Relaxed surfaces of LaInPt2Fe6Sb24 (R-3)

Miller indices refer to the conventional cell with roughly a = 13.0 Å, c = 15.9 Å. A slab's termination, or an adsorbate's site, needn't be the most stable one. Unless it was free, the lattice is the bulk crystal's, which may come from another functional.

A (10-11) slab (12 Fe, 2 In, 2 La, 4 Pt and 48 Sb atoms), relaxed in r2SCAN with the first 34 atoms held:
68
Lattice="9.2087 0 0 -0.0061 9.2087 0 0 0 32.714" pbc="T T F"
Sb 3.132 1.43 12.422
Sb 6.123 1.487 12.519
Sb 3.055 7.698 12.509
La 9.19 9.196 12.514
Sb 6.046 7.755 12.606
Sb 9.101 3.132 13.956
Sb 3.155 4.681 13.978
Sb 9.196 6.123 14.013
Sb 6.07 4.595 14.052
Pt 2.274 2.276 14.804
Fe 6.909 2.267 14.799
Fe 2.266 6.91 14.795
Fe 6.91 6.911 14.799
Sb 4.581 7.657 15.637
Sb 7.689 9.189 15.587
Sb 4.679 1.449 15.685
Sb 1.421 9.102 15.66
Sb 7.726 6.022 17.029
Sb 7.653 3.107 17.114
In 4.586 4.589 17.119
Sb 1.519 6.071 17.123
Sb 1.446 3.156 17.208
Sb 7.751 0.076 18.577
Sb 4.591 1.522 18.6
Sb 4.493 7.729 18.552
Sb 1.476 9.197 18.65
Fe 2.262 2.268 19.438
Fe 6.906 2.268 19.442
Fe 2.263 6.911 19.438
Pt 6.898 6.903 19.434
Sb 9.184 3.055 20.224
Sb 3.102 4.583 20.185
Sb 6.017 4.497 20.259
Sb 0.071 6.046 20.281
In 4.503 5.299 7.655
Sb 7.665 6.241 7.752
Sb 1.526 3.076 7.87
Sb 1.388 5.987 7.998
Sb 7.793 3.333 8.057
Sb 4.526 7.842 9.227
Sb 7.859 0.078 9.379
Sb 4.611 1.513 9.552
Sb 1.427 9.191 9.601
Fe 2.3 2.253 10.176
Fe 6.898 2.304 10.177
Fe 2.258 6.935 10.202
Pt 6.907 6.935 10.246
Sb 0.01 3.082 10.936
Sb 3.124 4.603 10.908
Sb 6.008 4.528 11.01
Sb 0.069 6.042 11.035
Sb 3.167 1.405 21.58
La 0.007 9.179 21.642
Sb 6.101 1.473 21.686
Sb 3.073 7.67 21.685
Sb 6.011 7.752 21.777
Sb 3.142 4.657 23.238
Sb 9.095 3.127 23.31
Sb 6.04 4.583 23.3
Sb 9.18 6.1 23.372
Pt 2.305 2.193 23.892
Fe 6.821 2.185 23.903
Fe 2.326 6.973 23.898
Fe 6.826 6.968 23.92
Sb 7.727 9.183 24.637
Sb 4.568 7.636 24.745
Sb 4.665 1.449 24.815
Sb 1.366 9.097 24.755

A (10-11) slab (12 Fe, 2 In, 2 La, 4 Pt and 48 Sb atoms), relaxed in r2SCAN with the first 34 atoms held:
68
Lattice="9.2087 0 0 -0.0061 9.2087 0 0 0 32.714" pbc="T T F"
Sb 3.132 1.43 12.422
Sb 6.123 1.487 12.519
Sb 3.055 7.698 12.509
La 9.19 9.196 12.514
Sb 6.046 7.755 12.606
Sb 9.101 3.132 13.956
Sb 3.155 4.681 13.978
Sb 9.196 6.123 14.013
Sb 6.07 4.595 14.052
Pt 2.274 2.276 14.804
Fe 6.909 2.267 14.799
Fe 2.266 6.91 14.795
Fe 6.91 6.911 14.799
Sb 4.581 7.657 15.637
Sb 7.689 9.189 15.587
Sb 4.679 1.449 15.685
Sb 1.421 9.102 15.66
Sb 7.726 6.022 17.029
Sb 7.653 3.107 17.114
In 4.586 4.589 17.119
Sb 1.519 6.071 17.123
Sb 1.446 3.156 17.208
Sb 7.751 0.076 18.577
Sb 4.591 1.522 18.6
Sb 4.493 7.729 18.552
Sb 1.476 9.197 18.65
Fe 2.262 2.268 19.438
Fe 6.906 2.268 19.442
Fe 2.263 6.911 19.438
Pt 6.898 6.903 19.434
Sb 9.184 3.055 20.224
Sb 3.102 4.583 20.185
Sb 6.017 4.497 20.259
Sb 0.071 6.046 20.281
In 4.489 5.43 7.512
Sb 7.676 6.228 7.756
Sb 1.508 3.09 7.876
Sb 1.416 6 7.979
Sb 7.787 3.326 8.055
Sb 4.525 7.846 9.257
Sb 7.857 0.075 9.38
Sb 4.606 1.519 9.55
Sb 1.425 9.188 9.599
Fe 2.295 2.249 10.177
Fe 6.894 2.298 10.181
Fe 2.258 6.934 10.211
Pt 6.91 6.932 10.248
Sb 0.006 3.079 10.93
Sb 3.122 4.599 10.905
Sb 6.008 4.527 11.012
Sb 0.071 6.039 11.038
Sb 3.167 1.407 21.578
La 0.003 9.181 21.642
Sb 6.106 1.472 21.687
Sb 3.073 7.675 21.682
Sb 6.015 7.753 21.779
Sb 3.144 4.659 23.234
Sb 9.097 3.128 23.306
Sb 6.046 4.585 23.301
Sb 9.182 6.102 23.366
Pt 2.306 2.196 23.892
Fe 6.827 2.188 23.901
Fe 2.325 6.976 23.898
Fe 6.833 6.968 23.921
Sb 7.731 9.186 24.645
Sb 4.573 7.646 24.735
Sb 4.668 1.447 24.811
Sb 1.366 9.101 24.754

A (3-1-24) slab (24 Fe, 4 In, 4 La, 8 Pt and 96 Sb atoms), relaxed in r2SCAN:
136
Lattice="9.2087 0 0 -0.0122 29.1262 0 0 0 27.3082" pbc="T T F"
Fe 6.987 3.039 8.085
Fe 6.839 17.489 8.131
Sb 4.665 3.371 8.728
Sb 9.132 8.315 8.745
Sb 3.153 13.134 8.734
Sb 6.173 13.066 8.687
Sb 9.15 17.886 8.748
Sb 7.545 27.634 8.743
In 4.141 0.093 8.775
Sb 4.48 22.892 8.777
Sb 1.353 27.65 8.776
Sb 1.517 4.767 9.251
Sb 7.822 4.964 9.322
Sb 3.055 19.503 9.3
Sb 7.802 24.313 9.329
Pt 2.264 7.304 9.443
Sb 3.245 9.733 9.44
Sb 5.962 19.376 9.383
Sb 1.391 24.193 9.449
Fe 6.975 7.351 9.458
Fe 2.323 21.913 9.458
Pt 6.833 21.894 9.476
Sb 7.686 1.309 9.649
Sb 6.046 9.642 9.552
La 0.073 14.493 9.587
Sb 3.109 15.972 9.575
Sb 4.708 6.232 9.676
Sb 0.05 20.843 9.662
Sb 1.415 1.315 9.808
Sb 6.093 15.87 9.789
Sb 0.014 11.01 9.859
Sb 4.567 25.659 9.879
Fe 2.276 11.684 10.682
Fe 6.949 11.681 10.702
Fe 2.264 26.181 10.717
Fe 6.853 26.186 10.75
Sb 4.499 2.498 11.523
Sb 9.082 17.123 11.585
Sb 4.607 12.171 11.69
Sb 9.166 26.723 11.656
Sb 7.658 7.344 11.816
Sb 3.039 21.87 11.778
Sb 1.37 7.295 11.89
Sb 5.969 21.916 11.926
Sb 1.516 3.903 12.09
Sb 7.766 4.002 12.112
Pt 2.264 15.993 12.117
Sb 3.129 18.554 12.127
Fe 2.263 1.449 12.196
Pt 6.912 1.451 12.189
In 4.518 8.57 12.188
Sb 7.662 13.572 12.219
Fe 6.903 15.973 12.168
Sb 6.046 18.442 12.196
Sb 5.992 28.049 12.241
Sb 3.103 28.145 12.165
Sb 1.469 13.455 12.266
La 9.111 23.341 12.358
Sb 4.621 5.364 12.528
Sb 9.17 19.969 12.537
Sb 7.736 10.127 12.614
Sb 3.108 24.691 12.596
Sb 0.08 0.339 12.726
Sb 1.528 10.119 12.681
Sb 6.084 24.741 12.731
Sb 4.655 14.95 12.775
Fe 2.226 20.402 13.632
Fe 2.277 5.791 13.658
Fe 6.94 5.792 13.676
Fe 6.889 20.403 13.65
Sb 4.511 11.244 14.533
Sb 3.082 1.452 14.577
Sb 7.638 16.074 14.627
Sb 9.086 25.855 14.582
Sb 6.058 1.502 14.712
Sb 1.429 16.067 14.695
Sb 9.204 6.225 14.771
Sb 4.545 20.829 14.78
La 0.055 2.853 14.95
Sb 7.697 12.738 15.043
Sb 3.12 7.751 15.113
Fe 2.263 10.22 15.14
Sb 1.504 12.622 15.089
In 4.648 17.623 15.12
Pt 2.254 24.743 15.119
Fe 6.903 24.745 15.112
Sb 6.051 27.175 15.144
Sb 3.161 27.271 15.067
Sb 6.037 7.64 15.181
Pt 6.902 10.201 15.191
Sb 1.4 22.191 15.196
Sb 7.65 22.291 15.218
Sb 3.197 4.278 15.382
Sb 7.796 18.898 15.418
Sb 6.127 4.324 15.531
Sb 1.508 18.849 15.492
Sb 4.559 14.022 15.618
Sb 0.083 9.07 15.723
Sb -0.012 28.597 15.652
Sb 4.666 23.695 15.785
Fe 2.313 0.007 16.559
Fe 6.901 0.013 16.591
Fe 2.217 14.513 16.606
Fe 6.89 14.509 16.626
Sb 4.599 0.534 17.429
Sb 9.152 15.184 17.449
Sb 3.073 10.323 17.519
Sb 7.75 24.878 17.5
Sb 9.116 5.35 17.646
Sb 4.458 19.961 17.632
Sb 6.056 10.221 17.734
La 9.093 11.701 17.721
Sb 1.48 24.884 17.659
Pt 2.333 4.3 17.832
Fe 6.843 4.281 17.85
Sb 3.119 16.551 17.756
Fe 2.191 18.843 17.85
Sb 7.775 2.001 17.86
Sb 3.204 6.817 17.925
Sb 5.921 16.461 17.868
Pt 6.902 18.89 17.865
Sb 1.364 1.881 17.979
Sb 6.111 6.69 18.009
Sb 1.344 21.23 17.986
Sb 7.649 21.427 18.057
Sb 4.686 3.302 18.532
In 5.024 26.1 18.533
Sb 7.801 27.67 18.532
Sb 0.016 8.308 18.56
Sb 2.993 13.127 18.621
Sb 6.013 13.06 18.575
Sb 0.034 17.878 18.563
Sb 4.501 22.823 18.58
Sb 1.609 27.685 18.565
Fe 2.327 8.705 19.178
Fe 2.179 23.155 19.223

A (3-1-24) slab (24 Fe, 4 In, 4 La, 8 Pt and 96 Sb atoms), relaxed in r2SCAN:
136
Lattice="9.2087 0 0 -0.0122 29.1262 0 0 0 27.3082" pbc="T T F"
Fe 6.979 3.044 8.082
Fe 6.84 17.485 8.131
Sb 4.664 3.381 8.736
Sb 3.143 13.133 8.734
Sb 6.159 13.069 8.686
Sb 9.129 8.318 8.754
Sb 9.148 17.889 8.751
Sb 4.484 22.887 8.783
Sb 1.36 27.648 8.778
Sb 7.549 27.633 8.752
In 4.185 0.092 8.871
Sb 1.51 4.771 9.25
Sb 7.814 4.972 9.31
Sb 3.063 19.5 9.314
Sb 7.805 24.306 9.336
Pt 2.259 7.305 9.444
Sb 3.238 9.735 9.44
Sb 5.969 19.374 9.382
Sb 1.395 24.189 9.444
Fe 6.971 7.354 9.455
Sb 6.049 9.653 9.516
Fe 2.326 21.906 9.46
Pt 6.838 21.889 9.476
Sb 7.67 1.313 9.645
La 0.066 14.481 9.585
Sb 3.11 15.971 9.579
Sb 4.702 6.241 9.667
Sb 0.054 20.835 9.661
Sb 1.403 1.306 9.81
Sb 0.011 11.024 9.844
Sb 6.092 15.871 9.788
Sb 4.57 25.647 9.876
Fe 2.275 11.683 10.688
Fe 6.946 11.687 10.698
Fe 2.269 26.18 10.716
Fe 6.855 26.181 10.751
Sb 4.499 2.511 11.53
Sb 9.083 17.12 11.588
Sb 4.605 12.172 11.69
Sb 9.169 26.722 11.651
Sb 7.66 7.347 11.812
Sb 3.042 21.869 11.781
Sb 1.373 7.305 11.895
Sb 5.971 21.914 11.927
Sb 1.511 3.905 12.085
Sb 7.761 4.005 12.105
Pt 2.263 15.993 12.12
Sb 3.133 18.549 12.138
Fe 2.266 1.447 12.188
Pt 6.91 1.452 12.188
In 4.538 8.593 12.153
Sb 7.659 13.573 12.218
Fe 6.902 15.974 12.166
Sb 6.049 18.44 12.201
Sb 5.995 28.047 12.238
Sb 3.104 28.143 12.165
Sb 1.466 13.457 12.267
La 9.115 23.329 12.362
Sb 4.615 5.378 12.531
Sb 9.173 19.963 12.54
Sb 7.735 10.132 12.607
Sb 3.11 24.691 12.597
Sb 0.079 0.339 12.72
Sb 1.523 10.122 12.685
Sb 6.083 24.738 12.734
Sb 4.654 14.951 12.776
Fe 2.228 20.402 13.634
Fe 6.895 20.405 13.649
Fe 2.271 5.788 13.659
Fe 6.937 5.792 13.674
Sb 4.512 11.243 14.532
Sb 3.082 1.455 14.574
Sb 7.643 16.072 14.623
Sb 9.087 25.854 14.588
Sb 6.056 1.503 14.711
Sb 1.431 16.062 14.701
Sb 9.202 6.23 14.768
Sb 4.551 20.815 14.778
La 0.051 2.865 14.946
Sb 7.699 12.737 15.041
Sb 3.117 7.753 15.107
Fe 2.264 10.219 15.142
Sb 1.506 12.621 15.09
Pt 2.256 24.741 15.12
Fe 6.9 24.746 15.12
Sb 6.049 27.176 15.143
Sb 3.159 27.272 15.071
Sb 6.033 7.644 15.17
Pt 6.903 10.201 15.188
In 4.628 17.6 15.156
Sb 1.405 22.188 15.203
Sb 7.655 22.288 15.223
Sb 3.195 4.279 15.381
Sb 7.792 18.889 15.413
Sb 6.124 4.325 15.527
Sb 1.506 18.846 15.496
Sb 4.561 14.021 15.619
Sb 0.083 9.074 15.721
Sb 9.193 28.598 15.657
Sb 4.667 23.683 15.778
Fe 2.31 0.012 16.558
Fe 6.897 0.014 16.593
Fe 2.22 14.506 16.61
Fe 6.891 14.511 16.62
Sb 4.596 0.546 17.433
Sb 3.074 10.323 17.52
Sb 9.155 15.17 17.464
Sb 7.763 24.887 17.499
Sb 9.112 5.359 17.647
Sb 4.464 19.952 17.641
Sb 6.056 10.222 17.729
La 9.099 11.713 17.723
Sb 1.496 24.88 17.663
Pt 2.328 4.305 17.832
Fe 6.84 4.287 17.848
Sb 3.117 16.541 17.792
Sb 7.771 2.004 17.864
Sb 3.197 6.82 17.927
Sb 5.928 16.459 17.868
Fe 2.195 18.839 17.854
Pt 6.907 18.888 17.864
Sb 1.361 1.887 17.972
Sb 6.103 6.694 17.994
Sb 1.352 21.221 17.998
Sb 7.656 21.422 18.059
In 4.981 26.102 18.437
Sb 4.682 3.306 18.525
Sb 7.794 27.672 18.53
Sb 0.018 8.304 18.557
Sb 3.007 13.125 18.622
Sb 6.023 13.061 18.574
Sb 0.037 17.875 18.554
Sb 4.502 22.812 18.572
Sb 1.605 27.687 18.556
Fe 2.326 8.708 19.178
Fe 2.187 23.149 19.226

A (10-11) slab (12 Fe, 2 In, 2 La, 4 Pt and 48 Sb atoms), relaxed in r2SCAN with the first 34 atoms held:
68
Lattice="9.2087 0 0 -0.0061 9.2087 0 0 0 32.7076" pbc="T T F"
Sb 7.732 6.028 12.426
Sb 7.66 3.113 12.512
In 4.592 4.595 12.516
Sb 1.525 6.077 12.521
Sb 1.452 3.162 12.606
Sb 4.499 7.735 13.949
Sb 7.757 0.082 13.975
Sb 4.597 1.528 13.998
Sb 1.483 9.204 14.048
Fe 2.268 2.274 14.836
Fe 6.912 2.274 14.84
Fe 2.269 6.918 14.836
Pt 6.904 6.909 14.831
Sb 9.19 3.061 15.622
Sb 3.108 4.589 15.583
Sb 6.023 4.503 15.657
Sb 0.077 6.052 15.679
Sb 3.132 1.43 17.029
Sb 6.123 1.487 17.126
Sb 3.055 7.698 17.116
La 9.19 9.196 17.121
Sb 6.046 7.755 17.213
Sb 9.101 3.132 18.562
Sb 3.155 4.681 18.584
Sb 9.196 6.123 18.62
Sb 6.07 4.595 18.658
Pt 2.274 2.276 19.41
Fe 6.909 2.267 19.405
Fe 2.266 6.91 19.401
Fe 6.91 6.911 19.405
Sb 4.581 7.657 20.243
Sb 7.689 9.189 20.193
Sb 4.679 1.449 20.292
Sb 1.421 9.102 20.266
Sb 3.107 1.559 7.739
Sb 6.111 7.721 7.835
Sb 3.112 7.79 7.842
Sb 6.086 1.516 7.881
La 9.156 0.087 8.233
Sb 9.108 3.179 9.134
Sb 3.232 4.69 9.48
Sb -0.002 6.058 9.551
Sb 6.032 4.592 9.719
Fe 2.248 6.933 10.122
Fe 6.931 6.899 10.14
Pt 2.264 2.295 10.198
Fe 6.903 2.301 10.194
Sb 4.585 7.696 10.93
Sb 7.647 0.004 11.022
Sb 4.671 1.442 11.016
Sb 1.449 9.126 11.078
Sb 7.762 6.005 21.569
Sb 7.664 3.091 21.673
Sb 1.526 6.062 21.674
Sb 1.425 3.158 21.769
In 4.635 4.565 21.768
Sb 7.756 0.06 23.244
Sb 4.574 1.477 23.306
Sb 4.493 7.733 23.256
Sb 1.434 9.185 23.322
Fe 2.22 2.341 23.937
Fe 6.937 2.35 23.916
Fe 2.208 6.812 23.914
Pt 6.919 6.823 23.905
Sb 3.118 4.579 24.557
Sb 9.178 3.048 24.706
Sb 5.973 4.494 24.671
Sb 0.06 6.042 24.803

A (11-20) slab (12 Fe, 2 In, 2 La, 4 Pt and 48 Sb atoms), relaxed in r2SCAN with the first 24 atoms held:
68
Lattice="9.2087 0 0 -0.0122 13.0187 0 0 0 27.703" pbc="T T F"
In 4.604 0 12.162
Fe 2.281 3.283 12.159
Pt 6.916 3.273 12.162
La -0.006 6.509 12.162
Pt 2.28 9.746 12.162
Fe 6.915 9.736 12.164
Sb 3.067 5.446 13.218
Sb 6.058 5.555 13.246
Sb 7.66 11.968 13.207
Sb 1.452 12.069 13.239
Sb 0.089 3.267 13.367
Sb 4.685 9.786 13.369
Sb 3.12 2.165 14.334
Sb 7.702 8.678 14.339
Sb 6.035 2.156 14.447
Sb 1.434 8.668 14.452
Fe 2.28 0 15.444
Fe 6.924 0.003 15.446
Sb 9.203 1.112 15.442
Sb 0 5.397 15.395
Fe 2.278 6.507 15.391
Fe 6.922 6.509 15.393
Sb 4.597 11.899 15.379
Sb 4.593 7.629 15.458
Sb 7.734 2.011 7.845
Sb 1.458 2.033 7.888
Sb 3.124 8.527 7.865
Sb 6.039 8.553 7.914
Sb 4.602 5.475 8.946
Sb 0 12.025 8.933
Sb -0.006 7.366 9.016
Fe 2.315 6.484 9.079
Fe 6.864 6.506 9.086
Fe 2.256 13.012 9.059
Fe 6.932 12.993 9.056
Sb 4.612 0.807 9.171
Sb 7.75 4.257 9.77
Sb 3.144 10.757 9.79
Sb 1.478 4.246 9.899
Sb 6.076 10.758 9.93
Sb 4.516 3.203 10.891
Sb 9.115 9.706 10.859
Sb 7.778 0.978 11.113
Sb 1.52 1.088 11.137
Sb 3.166 7.491 11.103
Sb 6.108 7.609 11.125
Sb 3.225 4.403 16.312
Sb 7.705 10.838 16.345
Sb 1.491 10.848 16.419
Sb 6.078 4.386 16.451
Sb 4.465 9.724 17.536
Sb 3.144 0.957 17.643
Sb 9.129 3.207 17.584
Sb 7.797 7.393 17.591
Sb 6.114 1.048 17.678
Sb 1.587 7.502 17.703
La 9.161 12.878 18.393
Pt 2.377 3.345 18.542
Fe 6.814 3.348 18.552
Pt 6.899 9.738 18.648
Fe 2.146 9.932 18.578
Sb 4.71 3.851 19.592
Sb 7.859 5.348 19.721
Sb 1.577 5.531 19.842
Sb 0.084 9.554 19.761
Sb 3.124 11.924 19.785
Sb 6.129 11.969 19.885
In 5.707 7.502 20.023

A (11-20) slab (12 Fe, 2 In, 2 La, 4 Pt and 48 Sb atoms), relaxed in r2SCAN with the first 24 atoms held:
68
Lattice="9.2087 0 0 -0.0122 13.0187 0 0 0 27.703" pbc="T T F"
In 4.604 0 12.162
Fe 2.281 3.283 12.159
Pt 6.916 3.273 12.162
La -0.006 6.509 12.162
Pt 2.28 9.746 12.162
Fe 6.915 9.736 12.164
Sb 3.067 5.446 13.218
Sb 6.058 5.555 13.246
Sb 7.66 11.968 13.207
Sb 1.452 12.069 13.239
Sb 0.089 3.267 13.367
Sb 4.685 9.786 13.369
Sb 3.12 2.165 14.334
Sb 7.702 8.678 14.339
Sb 6.035 2.156 14.447
Sb 1.434 8.668 14.452
Fe 2.28 0 15.444
Fe 6.924 0.003 15.446
Sb 9.203 1.112 15.442
Sb 0 5.397 15.395
Fe 2.278 6.507 15.391
Fe 6.922 6.509 15.393
Sb 4.597 11.899 15.379
Sb 4.593 7.629 15.458
Sb 1.454 2.034 7.894
Sb 7.728 2.011 7.853
Sb 3.125 8.529 7.87
Sb 6.037 8.556 7.92
Sb 4.601 5.476 8.938
Sb -0.002 12.021 8.919
Sb -0.007 7.363 9.015
Fe 2.312 6.485 9.087
Fe 6.868 6.507 9.091
Fe 2.254 13.015 9.068
Fe 6.93 12.992 9.066
Sb 4.611 0.811 9.17
Sb 7.747 4.258 9.773
Sb 3.142 10.763 9.793
Sb 1.476 4.248 9.905
Sb 6.071 10.762 9.936
Sb 9.116 9.706 10.848
Sb 4.517 3.206 10.884
Sb 7.78 0.98 11.115
Sb 1.519 1.09 11.138
Sb 3.166 7.49 11.105
Sb 6.11 7.608 11.126
Sb 3.211 4.401 16.334
Sb 7.733 10.847 16.315
Sb 1.515 10.84 16.422
Sb 6.071 4.39 16.476
Sb 4.504 9.718 17.54
Sb 3.137 0.916 17.641
Sb 9.123 3.197 17.587
Sb 7.766 7.421 17.595
Sb 6.117 1.021 17.666
Sb 1.559 7.489 17.7
La 9.153 12.859 18.411
Pt 2.364 3.308 18.566
Fe 6.808 3.326 18.575
Pt 6.956 9.806 18.638
Fe 2.184 9.922 18.584
Sb 4.704 3.356 19.636
Sb 7.812 5.35 19.702
Sb 1.542 5.497 19.835
Sb 0.134 9.575 19.797
Sb 3.153 11.917 19.796
Sb 6.151 12.013 19.892
In 6.298 7.918 20.545

A (01-12) slab (12 Fe, 2 In, 2 La, 4 Pt and 48 Sb atoms), relaxed in r2SCAN with the first 24 atoms held:
68
Lattice="9.2087 0 0 0 13.0274 0 0 0 27.6224" pbc="T T F"
Fe 2.263 0.003 12.223
Pt 6.898 0 12.213
Sb 4.493 1.208 12.173
Sb 4.673 5.306 12.216
Pt 2.268 6.514 12.177
Fe 6.903 6.511 12.167
Sb 9.095 7.719 12.183
Sb 0.071 11.822 12.207
Sb 1.476 2.177 13.281
Sb 7.745 2.29 13.291
Sb 6.064 8.686 13.285
Sb 3.149 8.799 13.293
Sb 4.585 3.296 14.329
Sb 9.19 9.794 14.337
Sb 7.647 5.468 14.399
Sb 3.049 11.971 14.386
Sb 1.44 5.436 14.5
Sb 6.04 11.943 14.495
La 9.184 0 15.449
Fe 2.256 3.232 15.449
In 4.58 6.514 15.449
Fe 2.26 9.798 15.447
Fe 6.904 9.796 15.45
Fe 6.9 3.229 15.452
In 6.362 1.491 7.218
Sb 3.118 5.388 7.805
Sb 6.143 5.406 7.803
Sb 0.036 3.191 7.944
Sb 1.516 11.911 7.85
Sb 7.72 11.899 7.934
Sb 4.592 9.928 8.141
Fe 6.998 3.327 8.973
Fe 2.192 3.367 9.025
Fe 2.371 9.85 9.038
Fe 6.801 9.815 9.041
La 9.16 6.4 9.206
Sb 3.121 7.549 9.829
Sb 1.604 0.977 9.921
Sb 7.814 1.035 9.935
Sb 9.2 9.742 9.936
Sb 4.586 3.203 9.966
Sb 6.105 7.522 9.956
Sb 5.997 10.766 11.147
Sb 3.125 10.901 11.139
Sb 1.434 4.208 11.151
Sb 7.657 4.312 11.155
Sb 3.172 1.132 16.363
Sb 7.775 7.646 16.359
Sb 6.102 1.09 16.486
Sb 1.5 7.596 16.472
Sb 4.579 9.723 16.634
Sb 9.182 3.204 16.663
Sb 6.006 4.167 17.652
Sb 3.089 4.259 17.678
Sb 1.406 10.671 17.671
Sb 7.689 10.778 17.693
Fe 2.213 6.516 18.546
Pt 6.924 6.496 18.519
Sb 4.473 7.425 18.453
Pt 2.301 13.005 18.487
Fe 6.837 13.025 18.52
Sb 9.088 0.997 18.62
Sb 0.069 5.377 18.725
Sb 4.67 11.875 18.696
Sb 5.972 2.056 19.718
Sb 1.383 8.566 19.748
Sb 3.079 2.178 19.762
Sb 7.692 8.696 19.774
